Relaxed surfaces of La5Ge3N (I4/mcm)

Miller indices refer to the conventional cell with roughly a = 8.3 Å, c = 14.3 Å. A slab's termination, or an adsorbate's site, needn't be the most stable one. Unless it was free, the lattice is the bulk crystal's, which may come from another functional.

A (411) slab (36 Ge, 60 La and 12 N atoms), relaxed in r2SCAN+rVV10 with the first 41 atoms held:
108
Lattice="14.918 0 0 -0.1232 16.4725 0 0 0 29.3003" pbc="T T F"
La 2.523 8.636 12.39
Ge 8.951 10.866 12.503
La 13.704 8.228 12.659
Ge 3.539 5.589 12.814
La 9.967 7.819 12.928
N 0.545 3.079 13.157
Ge 0.484 11.315 13.157
Ge 4.99 12.924 13.25
La 11.198 15.285 13.3
La 6.079 9.877 13.422
La 11.97 11.463 13.515
La 2.181 14.403 13.654
La 7.434 0.87 13.794
La 13.325 2.455 13.887
La 8.082 13.521 14.009
Ge 14.291 15.882 14.059
Ge 4.002 1.018 14.152
N 3.941 9.254 14.152
La 9.437 4.513 14.381
Ge 0.947 6.744 14.495
La 5.7 4.105 14.65
Ge 10.453 1.467 14.806
La 1.963 3.697 14.919
Ge 7.397 7.193 15.148
N 7.336 15.429 15.148
Ge 11.904 8.801 15.241
La 3.194 11.162 15.291
La 12.993 5.755 15.413
La 3.966 7.34 15.506
La 9.095 10.28 15.646
La 14.224 13.22 15.785
La 5.197 14.806 15.879
La 0.078 9.398 16
N 10.854 5.132 16.144
Ge 6.286 11.759 16.05
Ge 10.793 13.368 16.144
La 1.433 0.391 16.373
Ge 7.86 2.621 16.486
La 12.49 16.455 16.642
Ge 2.325 13.817 16.797
La 8.753 16.047 16.91
La 1.38 13.188 7.975
La 2.773 9.473 8.436
La 3.696 0.578 8.527
La 14.794 0.696 8.965
N 1.504 11.244 9.065
Ge 4.03 14.049 9.08
Ge 1.853 2.908 9.53
La 7.404 1.408 9.603
Ge 6.539 4.417 9.721
La 3.307 5.664 9.719
Ge 0.875 7.73 9.947
La 8.346 9.198 9.887
La 14.382 10.459 10.01
N 5.262 0.975 10.071
La 9.449 5.384 10.138
Ge 5.133 9.466 10.427
La 10.468 12.963 10.419
Ge 2.026 15.033 10.426
La 6.474 12.538 10.553
N 8.562 7.259 10.998
Ge 11.141 9.95 11.006
La 2.942 11.955 11.105
Ge 13.222 0.512 11.378
La 4.455 2.869 11.42
La 14.084 14.044 11.428
Ge 8.346 15.357 11.386
La 0.279 4.793 11.641
La 5.07 15.583 11.628
La 10.677 2.158 11.68
La 6.361 6.639 11.848
Ge 7.584 3.539 11.935
N 11.898 13.394 12.052
La 1.382 1.142 12.154
Ge 11.883 5.106 12.347
Ge 14.435 3.109 16.916
N 14.288 11.308 17.258
Ge 3.747 4.671 17.366
La 10.139 7.017 17.387
La 5.02 1.582 17.452
La 0.731 6.133 17.549
La 11.005 3.341 17.627
Ge 13.023 7.85 17.597
La 6.175 9.112 17.661
La 6.906 5.323 17.828
Ge 2.891 9.284 17.91
La 12.1 10.681 17.909
La 8.286 12.783 18.168
N 2.818 0.959 18.301
Ge 0.147 14.732 18.295
Ge 9.134 9.769 18.789
La 4.801 12.19 18.766
La 0.805 11.733 18.877
Ge 6.133 15.253 18.885
La 1.898 2.832 19.143
N 6.151 7.24 19.214
La 11.83 14.177 19.247
Ge 10.551 0.417 19.336
La 2.923 15.505 19.42
La 7.985 2.449 19.649
Ge 4.789 3.805 19.564
Ge 9.297 5.078 19.683
La 4.029 6.81 19.725
Ge 7.18 10.68 20.217
N 9.756 13.428 20.198
La 7.835 7.6 20.646
La 8.542 15.192 20.885
La 9.908 11.477 21.217

A (101) slab (24 Ge, 40 La and 8 N atoms), relaxed in r2SCAN+rVV10 with the first 30 atoms held:
72
Lattice="9.2211 0 0 -1.7645 14.8133 0 0 0 30.0986" pbc="T T F"
Ge 6.308 0.161 12.474
Ge 0.816 7.567 12.474
La 6.903 7.261 12.871
La 1.411 14.668 12.871
Ge 2.746 3.259 13.258
N 4.611 6.963 13.258
Ge 6.475 10.666 13.258
N -0.882 14.369 13.258
La 8.977 1.575 13.645
La 3.485 8.982 13.645
Ge 7.357 4.275 14.042
Ge 1.864 11.681 14.042
La 5.493 1.877 15.049
La 0.923 5.63 14.985
La 0 9.283 15.049
La 4.651 13.036 14.985
La 4.57 5.53 15.114
La -0.923 12.937 15.114
Ge 7.357 6.885 16.057
Ge 1.864 14.292 16.057
La 2.008 2.178 16.454
La 5.737 9.585 16.454
Ge 8.239 0.494 16.841
N 0.882 4.198 16.841
Ge 2.746 7.901 16.841
N 4.611 11.604 16.841
La 7.811 3.899 17.227
La 2.318 11.306 17.227
Ge 4.677 3.593 17.624
Ge -0.816 10.999 17.624
La 5.075 3.992 8.151
La -0.627 11.609 8.174
La 4.067 7.55 8.279
Ge 2.3 5.126 8.712
Ge 5.773 12.234 8.962
La 0.262 7.755 9.349
La 5.821 0.277 9.368
N 4.617 2.34 9.526
N -0.742 9.844 9.514
La 2.27 2.075 9.86
Ge 6.405 6.224 9.857
Ge 1.055 13.563 9.959
La 6.188 9.61 10.33
Ge 2.896 9.072 10.437
Ge 8.318 1.835 10.489
La -0.297 4.668 11.138
La 3.527 12 11.054
La 7.231 13.664 11.301
La 3.419 6.029 11.5
La 0.304 10.673 11.633
La 5.668 3.178 11.671
La -0.175 7.982 18.427
La 5.189 0.487 18.466
La 2.074 5.131 18.599
La 5.718 12.31 18.798
La 5.79 6.492 18.96
La 0.201 13.973 19.044
Ge 6.396 9.325 19.61
Ge 2.596 2.089 19.662
La 8.526 1.55 19.769
Ge 2.673 12.41 20.14
Ge 8.309 4.936 20.242
La 3.222 9.085 20.239
N 6.235 1.316 20.585
N 0.875 8.821 20.573
La 5.231 3.405 20.749
La -0.328 10.883 20.731
Ge 7.177 13.739 21.137
Ge 3.192 6.034 21.386
La 1.426 3.61 21.82
La 0.418 7.168 21.947
La 4.355 14.365 21.925

A (101) slab (36 Ge, 60 La and 12 N atoms), relaxed in r2SCAN+rVV10 with the first 30 atoms held:
108
Lattice="9.2211 0 0 -1.7645 14.8133 0 0 0 37.2636" pbc="T T F"
Ge 7.357 6.885 16.057
Ge 1.864 14.292 16.057
La 2.008 2.178 16.454
La 5.737 9.585 16.454
Ge 8.239 0.494 16.841
N 0.882 4.198 16.841
Ge 2.746 7.901 16.841
N 4.611 11.604 16.841
La 7.811 3.899 17.227
La 2.318 11.306 17.227
Ge 4.677 3.593 17.624
Ge -0.816 10.999 17.624
La 5.249 0.547 18.567
La 5.493 6.518 18.632
La -0.244 7.953 18.567
La 0 13.925 18.632
La 2.008 5.083 18.696
La 5.737 12.49 18.696
Ge 2.58 2.038 19.639
Ge 6.308 9.444 19.639
La 8.668 1.731 20.036
La 3.175 9.138 20.036
N 6.375 1.433 20.423
Ge 8.239 5.136 20.423
N 0.882 8.839 20.423
Ge 2.746 12.543 20.423
La 5.249 3.452 20.81
La -0.244 10.859 20.81
Ge 3.629 6.151 21.207
Ge 7.357 13.558 21.207
La 5.037 4.094 8.181
La -0.687 11.707 8.212
La 4.014 7.668 8.297
Ge 2.25 5.236 8.724
Ge 5.716 12.313 8.994
La 5.799 0.376 9.376
La 0.216 7.872 9.369
N 4.575 2.418 9.523
N -0.797 9.949 9.56
La 2.221 2.153 9.834
Ge 6.314 6.348 9.881
Ge 0.976 13.653 9.988
Ge 8.305 1.965 10.385
La 6.146 9.708 10.398
Ge 2.86 9.162 10.473
La -0.391 4.793 11.011
La 3.426 12.095 11.013
La 7.169 13.798 11.301
La 3.34 6.109 11.533
La 5.592 3.183 11.714
La 0.261 10.751 11.683
Ge 6.205 0.202 12.486
Ge 0.693 7.623 12.456
La 6.794 7.303 12.923
La 1.38 14.772 12.921
Ge 2.684 3.297 13.21
N -0.933 14.498 13.261
N 4.493 7.015 13.353
Ge 6.546 10.675 13.379
La 8.99 1.767 13.505
La 3.424 9.061 13.683
Ge 7.297 4.312 14.018
Ge 1.843 11.73 14.108
La 0.863 5.595 14.92
La 4.639 12.951 14.897
La -0.042 9.297 15.055
La -0.996 13.05 15.087
La 5.726 1.739 15.193
La 4.519 5.526 15.162
La 6.467 7.511 22.101
La 5.26 11.297 22.071
La 1.806 3.74 22.209
La 0.996 14.8 22.177
La 0.902 7.442 22.344
La 6.346 0.086 22.367
Ge -0.079 1.307 23.155
Ge 3.689 8.725 23.245
La 7.561 3.976 23.58
La 1.996 11.27 23.759
Ge 4.44 2.362 23.885
N 6.493 6.022 23.911
N 0.933 13.352 24.003
Ge -0.92 9.739 24.054
La 4.192 5.734 24.341
La -1.38 13.078 24.342
Ge 1.072 5.414 24.807
Ge 4.78 12.835 24.777
La 5.393 9.854 25.55
La 1.503 2.285 25.581
La 7.646 6.927 25.731
La 2.053 14.052 25.963
La 7.56 0.942 26.25
La 2.155 8.244 26.252
Ge 8.126 3.874 26.791
La 4.839 3.329 26.865
Ge 2.681 11.072 26.879
Ge -0.976 14.197 27.275
Ge 4.672 6.689 27.383
La -0.457 10.884 27.429
N 2.562 3.088 27.704
N 6.411 10.619 27.741
La 1.548 5.165 27.895
La 5.187 12.66 27.888
Ge 5.27 0.724 28.27
Ge -0.486 7.8 28.54
La 6.972 5.369 28.966
La 2.451 1.33 29.052
La 5.949 8.943 29.083

A (411) slab (36 Ge, 60 La and 12 N atoms), relaxed in r2SCAN+rVV10 with the first 43 atoms held:
108
Lattice="14.918 0 0 -0.1232 16.4725 0 0 0 28.3968" pbc="T T F"
Ge 14.208 8.818 11.803
La 0.379 5.772 11.974
La 6.27 7.357 12.068
La 11.4 10.297 12.207
La 1.611 13.237 12.347
La 7.502 14.823 12.44
La 2.383 9.415 12.562
Ge 8.591 11.777 12.611
N 13.159 5.149 12.705
Ge 13.097 13.385 12.705
La 3.737 0.408 12.934
Ge 10.165 2.638 13.047
La 0 0 13.203
Ge 4.63 13.834 13.358
La 11.058 16.064 13.471
Ge 1.698 3.088 13.701
N 1.636 11.324 13.701
Ge 6.204 4.696 13.794
La 12.412 7.057 13.844
La 7.293 1.65 13.966
La 13.184 3.235 14.059
La 3.395 6.175 14.198
La 8.524 9.115 14.338
La 14.415 10.7 14.431
La 9.296 5.293 14.553
Ge 0.587 7.654 14.603
N 5.154 1.026 14.696
Ge 5.093 9.263 14.696
La 10.528 12.758 14.925
Ge 2.037 14.989 15.038
La 6.79 12.35 15.194
Ge 11.544 9.712 15.35
La 3.053 11.942 15.463
N 8.55 7.201 15.692
Ge 8.488 15.438 15.692
Ge 13.118 0.573 15.785
La 4.408 2.935 15.835
La 14.083 14 15.957
La 5.057 15.585 16.05
La 10.309 2.053 16.19
La 0.52 4.993 16.329
La 6.411 6.578 16.423
Ge 7.5 3.532 16.594
La 1.587 13.6 8.095
Ge 1.264 0.131 8.181
La 2.593 5.057 8.415
La 3.954 1.325 8.825
La 4.715 8.856 9.033
N 14.587 13.423 9.002
Ge 14.473 5.553 9.097
Ge 11.389 10.549 9.25
La 0.903 8.32 9.284
N 2.814 3.137 9.564
Ge 5.309 5.848 9.593
La 12.162 7.741 9.708
La 13.682 15.361 9.703
La 8.431 9.777 9.988
Ge 2.778 11.305 9.961
La 0.587 2.415 10.136
La 14.092 11.574 10.205
Ge 7.49 12.679 10.314
La 4.684 14.099 10.296
La 9.687 0.895 10.446
La 10.374 13.478 10.523
Ge 1.916 15.893 10.503
N 6.214 9.249 10.597
Ge 6.338 1.15 10.968
La 11.88 4.446 10.952
Ge 3.279 6.799 10.956
La 7.683 4.149 11.113
Ge 12.782 1.41 11.436
La 4.11 3.724 11.583
N 9.663 15.475 11.581
Ge 9.749 7.215 11.795
La 5.46 11.092 11.966
La 1.383 1.207 16.528
Ge 11.959 5.121 16.59
La 2.538 8.633 16.81
N 11.896 13.345 16.821
Ge 8.883 10.846 17.149
La 14.02 8.235 17.326
Ge 3.528 5.593 17.45
La 9.958 7.837 17.37
Ge 0.491 11.277 17.49
La 5.957 9.904 17.714
N 0.603 3.094 17.813
Ge 4.8 12.885 17.891
La 11.221 15.337 17.915
La 12.025 11.473 18.003
La 1.752 14.285 18.029
Ge 14.099 16.139 18.103
La 7.571 0.845 18.271
La 13.287 2.571 18.397
Ge 4.179 1.23 18.506
La 7.971 13.548 18.536
La 9.551 4.633 18.691
Ge 1.48 6.515 18.823
N 3.842 9.262 18.751
La 5.838 4.054 19.096
Ge 10.329 1.851 19.156
N 6.92 15.402 19.325
La 2.092 3.544 19.386
Ge 7.327 7.109 19.352
La 2.942 11.075 19.656
La 4.202 7.425 19.96
La 8.236 9.995 20.048
Ge 5.868 11.969 20.136
La 5.023 15.061 20.198

A (110) slab (12 Ge, 20 La and 4 N atoms), relaxed in r2SCAN+rVV10:
36
Lattice="9.2211 0 0 -1.7645 9.0507 0 0 0 27.3668" pbc="T T F"
La 3.764 4.039 8.048
Ge 6.199 2.502 8.316
La 7.274 5.357 8.919
La 3.985 8.449 8.956
Ge 2.021 2.333 9.693
La 8.372 2.121 10.487
N -0.872 4.54 10.683
Ge 4.624 5.642 10.69
La 0.531 8.571 10.74
La 1.445 5.089 10.836
Ge 6.522 7.892 10.812
N 2.848 9.016 10.766
La 4.805 2.383 11.066
Ge 1.884 2.245 12.333
La 7.223 5.392 12.595
La 3.913 8.061 12.649
La 9.01 0.129 13.555
Ge 1.012 6.748 13.579
Ge 6.505 2.223 13.787
La 3.517 4.655 13.812
La 0.185 3.536 14.718
La 3.495 0.867 14.771
Ge 5.613 6.77 15.034
La -0.688 6.908 16.301
La 6.938 0.563 16.53
Ge 2.793 3.367 16.555
La 6.023 4.046 16.627
N 8.341 4.491 16.601
N 4.621 0.014 16.683
Ge 0.896 1.117 16.677
La 2.88 6.646 16.879
Ge 5.75 6.859 17.674
La 3.546 0.831 18.448
La 0.256 3.924 18.411
Ge 0.706 7.028 19.051
La 7.492 8.564 19.319

A (211) slab (18 Ge, 30 La and 6 N atoms), relaxed in r2SCAN+rVV10 with the first 21 atoms held:
54
Lattice="9.2211 0 0 -1.9638 14.7882 0 0 0 27.245" pbc="T T F"
La 0.923 0.84 11.796
La 1.765 8.309 11.828
La 4.57 0.99 11.86
La 1.521 12.047 12.248
La 5.249 7.022 12.467
N 0.882 2.992 12.725
Ge 4.511 10.386 12.725
La 7.811 3.441 12.919
Ge 4.677 3.901 13.118
Ge 7.357 0.261 13.342
La 7.257 12.463 13.623
Ge -0.1 9.878 13.903
Ge 2.58 6.238 14.127
La -0.553 6.698 14.326
N 6.375 7.147 14.52
Ge 0.783 14.541 14.52
La 2.008 3.116 14.778
La 3.773 12.88 14.997
La 5.493 1.83 15.417
La 2.688 9.149 15.385
La 6.334 9.298 15.449
La 7.378 11.1 7.919
La 0.197 0.697 8.421
La 6.758 7.252 8.689
La 1.683 13.678 8.872
N 6.339 9.472 9.013
Ge 2.719 1.939 9.443
La 4.027 9.783 9.484
Ge 0.653 10.745 9.605
Ge 3.961 6.754 9.674
La 5.216 3.836 9.915
Ge 7.362 1.577 10.294
Ge -1.028 12.699 10.425
La 5.023 13.261 10.728
N 2.698 13.599 10.825
La 1.797 4.52 11.234
Ge 8.242 6.442 11.205
La 7.489 9.644 11.335
La 9.012 0.596 15.872
Ge 8.266 3.76 16.025
La 5.382 5.629 15.988
Ge -0.084 8.83 16.404
N 2.65 11.36 16.471
La 0.339 11.784 16.582
Ge 6.333 12.398 16.712
La 1.95 6.311 17.292
Ge 3.286 3.379 17.556
Ge 4.303 8.103 17.65
Ge 4.657 14.286 17.605
La 3.259 0.362 17.764
N 0.922 0.712 18.204
La 3.845 11.159 18.294
La 0.518 2.907 18.581
La 7.164 13.846 19.236
